Relaxed point defects in PbTiB2O6 (R-3)

Each is one defect in a periodic cell, named by the atoms that it adds and removes. Nearby atoms may have rearranged, and its site needn't be the most stable one. Unless it was free, the lattice is the bulk crystal's, which may come from another functional.

Ti in place of one Pb atom (B16O48Pb7Ti9, charge +1, atomic moments summing to 0.9 μB), loosely relaxed in r2SCAN:
80
Lattice="-4.9362 -8.5497 0 -9.8723 0 0 -4.9362 -2.8499 -10.8135" pbc="T T T"
Pb -12.317 -7.181 -10.808
Pb -17.254 -7.109 -10.794
O -8.812 -9.844 -9.497
O -6.73 -2.746 -9.496
O -13.943 -4.537 -9.439
B -17.313 -10.023 -9.317
B -12.235 -10.029 -9.327
O -13.592 -9.771 -9.277
O -16.399 -8.985 -9.287
O -11.386 -8.949 -9.276
O -14.347 -6.956 -9.283
O -9.454 -7.021 -9.302
B -9.845 -5.702 -9.253
B -14.781 -5.639 -9.306
O -11.182 -5.382 -9.273
O -6.267 -5.426 -9.256
O -8.892 -4.705 -9.289
O -11.876 -2.752 -9.238
Ti -14.768 -8.573 -8.183
Ti -9.882 -8.558 -8.159
Ti -12.319 -4.261 -8.161
Ti -7.355 -4.284 -8.171
O -8.297 -8.139 -7.08
B -12.341 -7.127 -7.073
B -7.361 -7.133 -7.081
O -8.493 -3.136 -7.071
B -9.842 -2.851 -7.069
O -15.201 -10.091 -7.022
O -10.236 -10.081 -7.011
O -13.257 -8.15 -7.02
O -15.895 -7.438 -7.028
O -10.989 -7.42 -7.037
O -12.77 -5.818 -7.049
O -7.766 -5.809 -6.999
O -10.768 -3.874 -6.984
O -5.84 -3.851 -6.996
O -13.434 -3.161 -6.976
B -4.899 -2.846 -7.038
Pb -17.257 -9.949 -5.461
Pb -9.815 -5.68 -5.491
Pb -4.969 -5.684 -5.472
Pb -7.399 -1.437 -5.376
O -11.95 -5.523 -3.894
O -8.776 -3.992 -3.855
B -9.897 -8.552 -3.76
O -11.234 -8.229 -3.815
O -6.259 -8.242 -3.786
O -13.856 -7.565 -3.777
O -8.937 -7.558 -3.805
O -6.992 -5.595 -3.755
B -7.43 -4.287 -3.752
B -12.393 -4.198 -3.793
O -3.863 -3.95 -3.815
O -6.512 -3.261 -3.777
O -11.47 -3.192 -3.788
O -9.457 -1.328 -3.81
O -4.572 -1.319 -3.783
B -14.798 -8.567 -3.748
Ti -12.335 -6.972 -2.782
Ti -7.423 -7.163 -2.667
Ti -9.883 -2.86 -2.659
Ti -4.974 -2.841 -2.643
O -10.816 -6.755 -1.579
O -13.413 -5.963 -1.585
B -9.883 -5.735 -1.589
O -10.315 -4.429 -1.593
O -7.827 -8.653 -1.538
O -8.54 -6.028 -1.512
B -4.907 -5.779 -1.495
O -5.368 -4.475 -1.547
O -8.367 -2.555 -1.548
O -3.372 -2.411 -1.531
O -6.198 -1.631 -1.519
B -2.423 -1.398 -1.509
O -10.931 -1.615 -1.373
B -7.561 -1.449 -1.417
O -5.72 -6.892 -1.299
O -13.123 -8.772 -1.146
Ti -14.734 -8.5 -0.013
Pb -4.938 -0.02 -0.019

B in place of one O atom (B17O47Pb8Ti8, charge +1), loosely relaxed in r2SCAN:
80
Lattice="-4.9362 -8.5497 0 -9.8723 0 0 -4.9362 -2.8499 -10.8135" pbc="T T T"
O -8.72 -9.902 -9.377
B -17.244 -10.174 -9.304
O -16.36 -9.119 -9.284
O -14.624 -7.013 -9.312
O -6.257 -5.17 -9.28
O -11.844 -2.929 -9.293
O -13.61 -9.462 -9.159
O -8.934 -7.093 -9.194
B -14.846 -5.662 -9.223
O -13.766 -4.807 -9.245
O -9.001 -4.692 -9.24
O -6.926 -2.497 -9.189
B -12.289 -9.75 -9.129
O -11.332 -8.681 -9.136
B -9.618 -5.904 -9.141
O -11.013 -6.05 -8.951
B -11.345 -7.405 -8.276
Ti -9.519 -8.635 -8.052
Ti -14.927 -8.536 -8.087
Ti -7.408 -4.146 -8.1
Ti -12.382 -4.286 -7.992
B -12.61 -7.148 -7.248
O -8.587 -3.025 -7.059
O -15.368 -10.089 -6.979
O -16.023 -7.338 -7.014
O -13.47 -3.175 -6.975
B -9.942 -2.822 -7.019
B -4.937 -2.8 -6.953
B -7.453 -6.956 -6.911
O -12.792 -5.819 -6.873
O -7.826 -5.637 -6.909
O -10.801 -3.9 -6.933
O -5.908 -3.755 -6.928
O -10.161 -10.014 -6.849
O -13.495 -8.092 -6.78
O -8.41 -7.927 -6.669
Pb -14.784 -5.749 -5.362
Pb -9.925 -5.725 -5.371
Pb -7.418 -1.426 -5.362
Pb -7.446 -9.922 -5.311
O -8.754 -4.002 -4.039
O -6.283 -8.258 -3.864
O -11.24 -8.22 -3.853
O -11.423 -3.27 -3.915
O -9.465 -1.305 -3.934
B -14.81 -8.546 -3.831
O -13.905 -7.519 -3.807
O -11.966 -5.573 -3.829
O -7.007 -5.605 -3.773
B -12.371 -4.264 -3.818
B -7.415 -4.294 -3.849
O -3.837 -3.952 -3.832
O -6.503 -3.268 -3.803
O -4.565 -1.297 -3.752
B -9.905 -8.531 -3.74
O -8.965 -7.526 -3.73
Ti -9.874 -2.861 -2.809
Ti -7.374 -7.155 -2.667
Ti -12.374 -7.101 -2.674
Ti -4.955 -2.863 -2.661
O -10.117 -4.425 -1.705
O -8.315 -2.407 -1.689
O -10.813 -6.703 -1.557
B -9.827 -5.763 -1.629
O -11 -1.848 -1.646
B -2.461 -1.509 -1.609
B -7.393 -1.381 -1.601
O -7.739 -8.731 -1.544
O -12.764 -8.632 -1.545
O -5.849 -6.737 -1.493
O -8.506 -6.112 -1.454
O -13.474 -5.945 -1.539
B -4.954 -5.688 -1.536
O -5.417 -4.391 -1.508
O -3.417 -2.487 -1.522
O -6.062 -1.696 -1.462
Pb -7.605 -4.187 -0.233
Pb -12.142 -4.351 -0.028
Pb -0.06 -0.053 -0.01
Pb -4.841 -0.007 -0.016

B in place of one O atom (B17O47Pb8Ti8, charge +3), loosely relaxed in r2SCAN:
80
Lattice="-4.9362 -8.5497 0 -9.8723 0 0 -4.9362 -2.8499 -10.8135" pbc="T T T"
Pb -12.345 -7.148 -10.753
Pb -17.161 -7.035 -10.81
Pb -9.783 -2.915 -10.785
O -8.613 -9.751 -9.386
B -17.105 -10.01 -9.298
O -16.25 -8.949 -9.316
O -11.165 -5.396 -9.284
O -6.209 -5.335 -9.273
O -13.814 -4.659 -9.35
O -8.875 -4.726 -9.26
O -11.771 -2.754 -9.291
B -12.276 -9.932 -9.185
O -13.602 -9.624 -9.216
O -11.318 -8.948 -9.238
O -14.374 -6.981 -9.241
B -14.738 -5.663 -9.236
B -9.841 -5.71 -9.198
O -6.967 -2.712 -9.226
O -9.451 -7.029 -9.13
Ti -9.643 -8.72 -8.312
Ti -14.734 -8.514 -8.114
Ti -12.314 -4.289 -8.149
Ti -7.341 -4.257 -8.15
O -13.44 -3.073 -7.065
O -15.184 -10.082 -6.98
O -10.262 -10.007 -7.009
O -8.358 -8.12 -6.967
O -15.925 -7.505 -6.975
B -7.371 -7.159 -7.009
O -12.731 -5.765 -7.044
O -10.805 -3.85 -6.976
O -8.543 -3.215 -6.959
B -9.878 -2.847 -7.037
B -4.902 -2.78 -7.028
O -13.193 -8.109 -6.893
O -7.684 -5.81 -6.931
O -5.858 -3.777 -6.93
B -12.607 -6.971 -6.432
Pb -17.194 -9.99 -5.471
Pb -9.55 -5.479 -5.541
Pb -7.468 -1.585 -5.478
Pb -5.169 -5.608 -5.377
B -11.902 -6.928 -4.837
O -11.265 -8.002 -4.172
O -12.012 -5.801 -3.992
O -8.729 -3.977 -3.953
B -9.895 -8.446 -3.937
O -6.267 -8.215 -3.871
O -8.952 -7.485 -3.899
O -7.012 -5.596 -3.855
B -12.384 -4.379 -3.944
O -3.82 -4.054 -3.903
O -11.37 -3.488 -3.943
O -6.459 -3.29 -3.879
O -9.524 -1.354 -3.888
B -14.821 -8.577 -3.795
B -7.39 -4.282 -3.811
O -4.732 -1.226 -3.843
O -13.859 -7.582 -3.708
Ti -9.898 -2.907 -2.755
Ti -7.422 -7.154 -2.693
Ti -4.955 -2.823 -2.726
Ti -12.522 -7.193 -2.367
O -3.4 -2.459 -1.663
B -2.462 -1.468 -1.679
O -7.762 -8.7 -1.601
O -10.847 -6.773 -1.613
O -5.902 -6.689 -1.553
O -8.568 -6.067 -1.561
B -9.895 -5.761 -1.629
B -5.008 -5.664 -1.561
O -10.316 -4.453 -1.607
O -5.369 -4.358 -1.592
O -8.344 -2.541 -1.638
O -11.001 -1.811 -1.613
B -7.414 -1.549 -1.575
O -12.778 -8.77 -1.472
O -6.073 -1.774 -1.53
O -13.514 -5.979 -1.421
Pb -0.134 -0.114 -0.018

B in place of one O atom (B17O47Pb8Ti8, charge -1), relaxed in r2SCAN:
80
Lattice="-4.9362 -8.5497 0 -9.8723 0 0 -4.9362 -2.8499 -10.8135" pbc="T T T"
Pb -12.273 -7.319 -10.369
O -11.101 -9.338 -9.729
O -8.526 -9.702 -9.483
O -9.282 -7.033 -9.476
O -8.914 -4.679 -9.41
B -17.11 -10.055 -9.279
B -12.193 -10.054 -9.292
O -16.13 -9.092 -9.263
O -7.1 -2.855 -9.281
O -14.393 -7.005 -9.175
B -9.676 -5.765 -9.156
B -14.761 -5.681 -9.157
O -6.215 -5.369 -9.176
O -13.77 -4.718 -9.213
O -11.795 -2.846 -9.171
O -13.392 -9.455 -9.055
O -10.926 -5.627 -8.532
Ti -9.846 -8.589 -8.263
Ti -7.451 -4.31 -8.099
Ti -14.767 -8.547 -7.996
B -11.202 -6.979 -7.851
Ti -12.47 -4.11 -7.904
O -10.532 -9.996 -7.085
B -7.473 -7.206 -7.054
B -12.622 -6.92 -7.061
O -7.922 -5.902 -7.074
O -8.356 -8.246 -7.01
O -16 -7.445 -6.981
O -8.67 -3.312 -6.985
O -13.627 -2.944 -7.01
B -5.126 -2.732 -7.015
O -15.137 -10.072 -6.865
O -5.974 -3.8 -6.91
B -9.955 -2.877 -6.873
O -13.064 -5.611 -6.803
O -13.432 -7.967 -6.661
O -11.011 -3.732 -6.645
Pb -10.031 -5.939 -5.604
Pb -12.498 -9.952 -5.35
Pb -5.073 -5.719 -5.313
Pb -12.306 -1.436 -5.282
O -11.237 -8.276 -3.897
O -6.301 -8.182 -3.906
O -3.824 -3.989 -3.869
O -8.77 -3.834 -3.912
B -9.894 -8.592 -3.81
B -14.838 -8.498 -3.79
O -8.966 -7.58 -3.807
O -13.894 -7.502 -3.789
O -11.929 -5.583 -3.845
B -12.344 -4.268 -3.79
B -7.469 -4.213 -3.781
O -6.479 -3.255 -3.821
O -9.517 -1.259 -3.82
O -4.543 -1.348 -3.841
O -7.141 -5.545 -3.739
O -11.456 -3.233 -3.735
Ti -12.324 -7.099 -2.705
Ti -7.432 -7.111 -2.687
Ti -9.823 -2.86 -2.652
Ti -4.952 -2.9 -2.666
O -5.79 -6.776 -1.673
O -7.794 -8.731 -1.58
O -10.778 -6.707 -1.586
O -13.436 -5.966 -1.564
B -9.801 -5.74 -1.565
B -4.919 -5.718 -1.635
O -10.14 -4.42 -1.58
O -5.366 -4.425 -1.595
O -8.287 -2.386 -1.592
B -2.445 -1.498 -1.573
B -7.356 -1.395 -1.553
O -12.687 -8.62 -1.524
O -3.386 -2.503 -1.542
O -10.986 -1.786 -1.493
O -6.002 -1.685 -1.469
O -8.493 -6.129 -1.384
Pb -9.744 -8.534 -0.069
Pb -4.902 -8.465 -0.013
Pb -12.239 -4.33 -0.012

B in place of one O atom (B17O47Pb8Ti8, charge -3), loosely relaxed in r2SCAN:
80
Lattice="-4.9362 -8.5497 0 -9.8723 0 0 -4.9362 -2.8499 -10.8135" pbc="T T T"
Pb -9.883 -11.344 -10.756
Pb -7.442 -7.135 -10.769
Pb -12.356 -7.15 -10.745
O -8.739 -9.728 -9.448
B -17.298 -9.981 -9.315
B -12.385 -10.012 -9.255
O -13.734 -9.716 -9.313
O -11.471 -9.006 -9.3
O -16.378 -8.943 -9.319
O -14.414 -6.996 -9.336
O -9.537 -7.041 -9.335
B -14.832 -5.686 -9.281
B -9.914 -5.736 -9.252
O -11.25 -5.389 -9.3
O -6.303 -5.416 -9.303
O -8.973 -4.732 -9.283
O -13.92 -4.65 -9.309
O -7.058 -2.783 -9.272
O -11.885 -2.734 -9.272
Ti -14.849 -8.57 -8.151
Ti -12.371 -4.273 -8.134
Ti -7.45 -4.316 -8.113
Ti -9.974 -8.505 -8.011
O -10.334 -10.261 -7.151
O -8.206 -8.303 -7.074
O -13.424 -8.068 -7.068
B -7.395 -7.212 -7.064
O -7.862 -5.916 -7.066
O -12.922 -5.759 -7.086
B -4.946 -2.975 -7.061
O -15.232 -10.125 -7.017
O -15.911 -7.408 -6.969
B -12.45 -7.06 -6.954
O -5.831 -4.03 -7.01
O -10.838 -3.886 -6.989
O -8.557 -3.213 -7.025
B -9.887 -2.892 -7.026
O -13.462 -3.176 -6.938
B -10.973 -7.506 -6.556
Pb -12.02 -9.517 -5.589
Pb -9.874 -5.779 -5.473
Pb -12.295 -1.467 -5.455
Pb -4.972 -5.708 -5.408
O -6.229 -8.177 -3.876
O -8.875 -7.542 -3.869
O -7 -5.564 -3.882
O -6.336 -3.302 -3.943
O -4.491 -1.301 -3.919
B -14.773 -8.529 -3.768
B -9.801 -8.54 -3.753
O -13.808 -7.547 -3.787
B -12.28 -4.277 -3.763
B -7.336 -4.227 -3.801
O -3.745 -3.968 -3.836
O -11.353 -3.273 -3.82
O -9.471 -1.286 -3.751
O -11.896 -5.595 -3.737
O -8.617 -3.847 -3.614
O -11.12 -8.253 -3.542
Ti -7.397 -7.092 -2.715
Ti -9.831 -2.811 -2.655
Ti -4.936 -2.843 -2.74
Ti -12.31 -7.102 -2.602
O -7.813 -8.629 -1.581
O -5.875 -6.671 -1.578
O -8.537 -5.99 -1.579
B -4.946 -5.666 -1.596
O -5.354 -4.357 -1.586
O -3.441 -2.382 -1.568
O -6.099 -1.741 -1.617
B -2.478 -1.402 -1.592
O -13.488 -5.97 -1.526
B -9.873 -5.661 -1.533
O -10.273 -4.357 -1.491
O -11.035 -1.723 -1.528
B -7.428 -1.4 -1.519
O -12.724 -8.622 -1.422
O -10.813 -6.656 -1.401
O -8.381 -2.364 -1.378
Pb -4.965 -0.02 0

B in place of one O atom (B17O47Pb8Ti8, charge +2, atomic moments summing to 0.7 μB), loosely relaxed in r2SCAN:
80
Lattice="-4.9362 -8.5497 0 -9.8723 0 0 -4.9362 -2.8499 -10.8135" pbc="T T T"
B -17.185 -10.182 -9.284
O -8.675 -9.909 -9.329
O -16.33 -9.114 -9.293
O -14.592 -7.001 -9.263
O -6.245 -5.169 -9.282
O -9.006 -4.726 -9.266
O -11.805 -2.933 -9.259
O -8.967 -7.139 -9.212
B -9.611 -5.931 -9.16
B -14.831 -5.654 -9.198
O -13.759 -4.786 -9.198
O -6.878 -2.472 -9.184
B -12.286 -9.753 -9.111
O -13.594 -9.458 -9.148
O -11.333 -8.624 -9.113
O -11.016 -6.085 -8.932
B -11.47 -7.358 -8.383
Ti -9.473 -8.697 -8.095
Ti -14.913 -8.53 -8.074
Ti -7.407 -4.154 -8.101
Ti -12.395 -4.258 -7.951
B -12.629 -7.122 -7.196
O -8.588 -3.039 -7.082
O -15.354 -10.085 -6.974
O -16.026 -7.358 -7
O -13.487 -3.146 -6.951
B -9.939 -2.822 -7.018
B -4.96 -2.794 -6.957
O -10.193 -10 -6.899
B -7.452 -6.971 -6.936
O -7.83 -5.656 -6.939
O -10.807 -3.892 -6.9
O -5.921 -3.753 -6.921
O -12.771 -5.802 -6.823
O -13.484 -8.081 -6.747
O -8.417 -7.959 -6.735
Pb -7.435 -1.448 -5.352
Pb -7.415 -9.927 -5.289
Pb -9.921 -5.683 -5.329
Pb -4.939 -5.74 -5.326
O -8.761 -3.995 -4.042
O -6.282 -8.25 -3.869
O -11.248 -8.228 -3.852
B -7.42 -4.295 -3.853
O -11.433 -3.265 -3.908
O -9.475 -1.302 -3.939
B -14.81 -8.538 -3.834
B -9.911 -8.539 -3.751
O -13.905 -7.514 -3.798
O -11.953 -5.569 -3.819
O -7.02 -5.607 -3.781
B -12.376 -4.268 -3.813
O -3.843 -3.967 -3.832
O -6.508 -3.272 -3.797
O -4.576 -1.308 -3.763
O -8.968 -7.538 -3.743
Ti -9.883 -2.85 -2.815
Ti -7.384 -7.165 -2.684
Ti -12.37 -7.099 -2.672
Ti -4.953 -2.865 -2.671
O -10.113 -4.414 -1.691
O -8.319 -2.389 -1.709
O -7.741 -8.732 -1.552
O -10.816 -6.696 -1.553
B -9.833 -5.757 -1.631
O -10.997 -1.836 -1.638
B -2.464 -1.509 -1.613
B -7.384 -1.374 -1.602
O -12.75 -8.626 -1.531
O -5.856 -6.742 -1.496
O -8.511 -6.111 -1.472
O -13.477 -5.949 -1.526
B -4.957 -5.695 -1.537
O -5.423 -4.397 -1.515
O -3.408 -2.497 -1.531
O -6.058 -1.702 -1.46
Pb -7.613 -4.188 -0.335
Pb -12.14 -4.336 -0.07
Pb -0.082 -0.09 -0.054
Pb -4.828 -0.008 -0.017

B in place of one O atom (B17O47Pb8Ti8, charge -2, atomic moments summing to 0.7 μB), loosely relaxed in r2SCAN:
80
Lattice="-4.9362 -8.5497 0 -9.8723 0 0 -4.9362 -2.8499 -10.8135" pbc="T T T"
Pb -9.881 -11.364 -10.764
Pb -7.419 -7.118 -10.785
Pb -12.351 -7.14 -10.733
O -8.733 -9.742 -9.422
B -17.285 -9.996 -9.31
O -13.715 -9.7 -9.309
O -16.368 -8.959 -9.328
O -11.446 -9.005 -9.284
O -14.424 -7.002 -9.341
O -9.503 -7.046 -9.335
B -14.826 -5.688 -9.269
O -11.236 -5.412 -9.253
O -6.295 -5.401 -9.27
O -13.9 -4.663 -9.313
O -11.877 -2.748 -9.269
B -12.372 -10.006 -9.239
B -9.896 -5.744 -9.227
O -8.962 -4.733 -9.247
O -7.047 -2.777 -9.247
Ti -14.852 -8.574 -8.164
Ti -9.916 -8.537 -8.059
Ti -12.358 -4.272 -8.122
Ti -7.445 -4.301 -8.093
O -10.332 -10.226 -7.113
O -8.21 -8.272 -7.09
O -13.393 -8.08 -7.082
B -7.385 -7.19 -7.055
O -15.231 -10.119 -7.025
O -15.902 -7.406 -6.989
O -7.844 -5.892 -6.995
O -12.931 -5.744 -7.038
O -5.83 -3.998 -6.982
O -10.829 -3.88 -6.955
O -13.457 -3.152 -6.957
O -8.547 -3.196 -6.988
B -9.879 -2.883 -7.011
B -4.942 -2.948 -7.045
B -12.472 -7.043 -6.949
B -10.975 -7.504 -6.601
Pb -12.07 -9.556 -5.506
Pb -9.868 -5.779 -5.434
Pb -4.994 -5.717 -5.386
Pb -12.303 -1.457 -5.426
O -6.229 -8.167 -3.876
O -8.891 -7.529 -3.874
O -7.01 -5.551 -3.869
O -6.422 -3.256 -3.877
O -4.497 -1.304 -3.907
B -14.776 -8.531 -3.789
B -9.806 -8.542 -3.756
O -13.8 -7.56 -3.801
O -11.902 -5.593 -3.759
B -12.319 -4.282 -3.78
B -7.39 -4.224 -3.816
O -3.79 -3.986 -3.839
O -8.712 -3.912 -3.771
O -11.401 -3.267 -3.842
O -9.488 -1.297 -3.81
O -11.132 -8.257 -3.561
Ti -7.39 -7.087 -2.712
Ti -9.851 -2.824 -2.703
Ti -4.949 -2.846 -2.726
Ti -12.315 -7.106 -2.608
O -7.8 -8.632 -1.595
O -5.87 -6.669 -1.575
O -8.529 -5.986 -1.57
B -4.938 -5.665 -1.587
O -5.346 -4.356 -1.571
O -3.431 -2.389 -1.572
O -11.023 -1.731 -1.563
O -6.077 -1.722 -1.579
B -2.472 -1.407 -1.612
O -13.479 -5.971 -1.52
B -9.868 -5.666 -1.546
O -10.271 -4.36 -1.533
O -8.351 -2.406 -1.499
B -7.417 -1.409 -1.549
O -12.744 -8.64 -1.441
O -10.806 -6.664 -1.416
Pb -4.945 -0.029 -0.004

B in place of one Ti atom (B17O48Pb8Ti7, charge -1), loosely relaxed in r2SCAN:
80
Lattice="-4.9362 -8.5497 0 -9.8723 0 0 -4.9362 -2.8499 -10.8135" pbc="T T T"
Pb -17.255 -7.147 -10.748
O -11.318 -9.039 -9.384
B -12.275 -10.028 -9.257
O -8.628 -9.632 -9.291
O -9.451 -7.019 -9.326
O -11.256 -5.445 -9.301
O -11.924 -2.774 -9.273
O -6.986 -2.812 -9.292
B -17.175 -9.99 -9.203
O -13.594 -9.664 -9.2
O -16.231 -9.009 -9.173
O -14.361 -7.004 -9.178
B -14.828 -5.712 -9.155
B -9.917 -5.733 -9.193
O -6.311 -5.481 -9.152
O -13.926 -4.673 -9.225
O -9.033 -4.694 -9.062
Ti -9.833 -8.585 -8.191
Ti -14.731 -8.605 -8.068
Ti -12.331 -4.26 -8.126
Ti -7.43 -4.275 -8.085
O -10.326 -10.169 -7.19
O -10.929 -7.434 -7.068
B -4.963 -2.917 -7.065
O -8.279 -8.189 -7.002
B -12.271 -7.136 -7.008
B -7.387 -7.138 -6.953
O -12.673 -5.821 -6.961
O -10.805 -3.817 -6.973
O -13.495 -3.2 -6.965
B -9.849 -2.819 -6.974
O -15.164 -10.061 -6.915
O -13.202 -8.135 -6.89
O -15.901 -7.373 -6.897
O -7.871 -5.843 -6.873
O -5.889 -3.918 -6.912
O -8.519 -3.164 -6.913
Pb -9.885 -5.568 -5.472
Pb -14.765 -5.794 -5.439
Pb -7.184 -1.42 -5.366
Pb -2.689 -1.408 -5.321
O -9.829 -9.543 -4.602
B -10.019 -8.295 -4.167
O -11.317 -7.781 -4.135
O -6.336 -8.312 -3.938
O -8.975 -7.439 -3.903
O -6.99 -5.658 -3.919
O -8.711 -3.995 -3.877
O -9.485 -1.363 -3.885
B -14.872 -8.616 -3.842
O -13.979 -7.584 -3.769
B -7.384 -4.352 -3.81
O -12.577 -5.315 -3.683
O -6.386 -3.404 -3.741
O -11.536 -3.219 -3.55
B -12.699 -3.965 -3.439
O -4.017 -3.302 -3.248
Ti -7.451 -7.163 -2.774
Ti -12.402 -7.006 -2.747
B -5.357 -3.319 -2.666
Ti -9.847 -2.815 -2.686
O -5.804 -2.024 -1.93
B -7.143 -1.583 -1.83
O -12.363 -8.787 -1.743
O -7.782 -8.724 -1.704
O -10.881 -6.539 -1.712
O -5.467 -4.444 -1.709
O -8.161 -2.485 -1.664
O -5.97 -6.762 -1.57
O -8.554 -6.069 -1.569
B -5.037 -5.764 -1.607
B -9.859 -5.648 -1.608
O -10.816 -1.628 -1.483
O -13.606 -6.135 -1.396
O -10.123 -4.308 -1.435
B -2.302 -1.401 -1.341
O -3.161 -2.241 -0.742
Pb -4.763 -0.424 -0.273
Pb -14.482 -8.487 -0.106
Pb -7.534 -4.341 -0.012

Pb in place of one Ti atom (B16O48Pb9Ti7, charge -2), loosely relaxed in r2SCAN:
80
Lattice="-4.9362 -8.5497 0 -9.8723 0 0 -4.9362 -2.8499 -10.8135" pbc="T T T"
Pb -14.74 -11.378 -10.804
Pb -17.28 -7.193 -10.792
Pb -12.408 -7.094 -10.794
Pb -4.931 -2.849 -10.735
O -8.7 -9.647 -9.263
O -11.337 -8.961 -9.34
O -6.319 -5.348 -9.321
O -13.879 -4.739 -9.263
O -11.963 -2.804 -9.345
O -7.04 -2.716 -9.255
B -17.251 -10.026 -9.235
B -12.309 -9.931 -9.23
O -13.616 -9.569 -9.224
O -16.283 -9.076 -9.225
O -14.526 -7.011 -9.217
O -9.391 -6.978 -9.154
B -14.864 -5.697 -9.225
O -11.227 -5.477 -9.163
B -9.876 -5.697 -9.138
O -9.012 -4.636 -9.135
Ti -14.807 -8.557 -8.094
Ti -9.873 -8.546 -8.12
Ti -12.34 -4.277 -8.121
Ti -7.411 -4.275 -8.11
O -10.358 -10.118 -7.09
O -5.806 -3.91 -7.077
O -13.461 -3.067 -7.105
B -4.94 -2.85 -7.105
O -15.096 -10.097 -6.972
O -13.327 -8.037 -6.97
O -16.003 -7.535 -6.973
O -11.04 -7.444 -6.976
B -7.438 -7.174 -6.984
B -12.366 -7.079 -6.993
O -7.771 -5.838 -6.961
O -10.809 -3.821 -6.967
B -9.823 -2.862 -6.983
O -8.409 -8.146 -6.894
O -12.725 -5.752 -6.908
O -8.496 -3.214 -6.882
Pb -9.861 -5.703 -5.489
Pb -12.324 -9.916 -5.415
Pb -4.99 -5.711 -5.429
Pb -12.308 -1.479 -5.427
O -9.418 -9.663 -4.366
O -13.522 -4.108 -4.416
O -6.667 -3.305 -4.335
B -9.842 -8.452 -3.966
B -12.274 -4.349 -3.983
B -7.503 -4.285 -3.951
B -14.809 -8.55 -3.863
O -6.275 -8.222 -3.906
O -13.853 -7.557 -3.906
O -9.491 -1.326 -3.902
O -8.971 -7.387 -3.842
O -11.785 -5.635 -3.848
O -8.864 -4.069 -3.837
O -11.194 -8.275 -3.741
O -6.982 -5.547 -3.735
O -11.458 -3.267 -3.723
Ti -12.351 -7.114 -2.708
Ti -7.404 -7.134 -2.709
Pb -4.907 -2.86 -2.697
Ti -9.865 -2.844 -2.697
O -7.833 -8.72 -1.674
O -13.517 -5.939 -1.687
O -8.276 -2.421 -1.666
O -12.904 -8.595 -1.564
O -5.844 -6.879 -1.565
O -10.876 -1.63 -1.558
O -10.848 -6.681 -1.499
O -8.542 -6.053 -1.5
B -4.999 -5.791 -1.452
B -9.875 -5.703 -1.544
O -10.232 -4.371 -1.49
B -7.457 -1.328 -1.459
B -2.364 -1.422 -1.429
O -5.453 -4.587 -1.062
O -6.181 -1.543 -1.095
O -3.192 -2.394 -1.013

Pb in place of one Ti atom (B16O48Pb9Ti7, charge -1, atomic moments summing to 0.9 μB), loosely relaxed in r2SCAN:
80
Lattice="-4.9362 -8.5497 0 -9.8723 0 0 -4.9362 -2.8499 -10.8135" pbc="T T T"
Pb -14.758 -11.359 -10.792
Pb -17.26 -7.189 -10.791
Pb -12.411 -7.103 -10.784
Pb -4.94 -2.852 -10.752
O -8.709 -9.65 -9.251
O -11.343 -8.964 -9.331
O -6.31 -5.345 -9.328
O -13.875 -4.73 -9.252
O -11.964 -2.793 -9.331
B -17.259 -10.017 -9.23
B -12.31 -9.938 -9.229
O -13.624 -9.58 -9.236
O -16.292 -9.059 -9.238
O -14.511 -7.01 -9.237
O -9.411 -6.99 -9.187
B -14.855 -5.691 -9.23
B -9.873 -5.697 -9.165
O -11.222 -5.457 -9.186
O -8.989 -4.649 -9.181
O -7.036 -2.719 -9.25
Ti -14.809 -8.55 -8.1
Ti -9.872 -8.547 -8.113
Ti -12.34 -4.277 -8.115
Ti -7.409 -4.276 -8.112
O -13.461 -3.094 -7.05
B -4.938 -2.853 -7.069
O -15.111 -10.092 -6.969
O -10.335 -10.11 -7.047
O -13.324 -8.045 -6.969
O -15.995 -7.519 -6.971
O -11.036 -7.447 -6.979
B -7.437 -7.162 -6.989
B -12.359 -7.084 -6.992
O -7.777 -5.831 -6.974
O -5.823 -3.9 -7.048
O -10.809 -3.822 -6.974
B -9.83 -2.86 -6.988
O -8.403 -8.137 -6.897
O -12.72 -5.758 -6.899
O -8.503 -3.208 -6.894
Pb -9.867 -5.706 -5.476
Pb -12.355 -9.914 -5.433
Pb -4.987 -5.74 -5.438
Pb -12.288 -1.445 -5.436
O -3.733 -4.133 -4.182
O -6.646 -3.247 -4.177
O -4.416 -1.166 -4.169
B -9.83 -8.47 -3.9
O -6.274 -8.218 -3.896
O -13.852 -7.558 -3.898
B -12.291 -4.346 -3.905
B -7.491 -4.277 -3.903
O -9.496 -1.326 -3.898
B -14.809 -8.549 -3.849
O -11.187 -8.289 -3.759
O -8.965 -7.399 -3.845
O -11.8 -5.633 -3.848
O -6.978 -5.546 -3.76
O -8.85 -4.059 -3.843
O -11.455 -3.265 -3.758
Ti -12.346 -7.122 -2.707
Ti -7.408 -7.132 -2.705
Ti -9.866 -2.847 -2.702
Pb -4.939 -2.842 -2.7
O -13.506 -5.948 -1.657
O -7.835 -8.716 -1.648
O -12.886 -8.608 -1.561
O -5.849 -6.856 -1.564
B -9.874 -5.702 -1.558
O -8.278 -2.429 -1.65
O -10.891 -1.643 -1.562
O -10.843 -6.682 -1.508
O -8.541 -6.047 -1.508
B -4.991 -5.779 -1.513
O -10.238 -4.372 -1.506
B -2.379 -1.433 -1.505
B -7.447 -1.342 -1.509
O -5.482 -4.536 -1.25
O -3.217 -2.469 -1.235
O -6.128 -1.543 -1.244
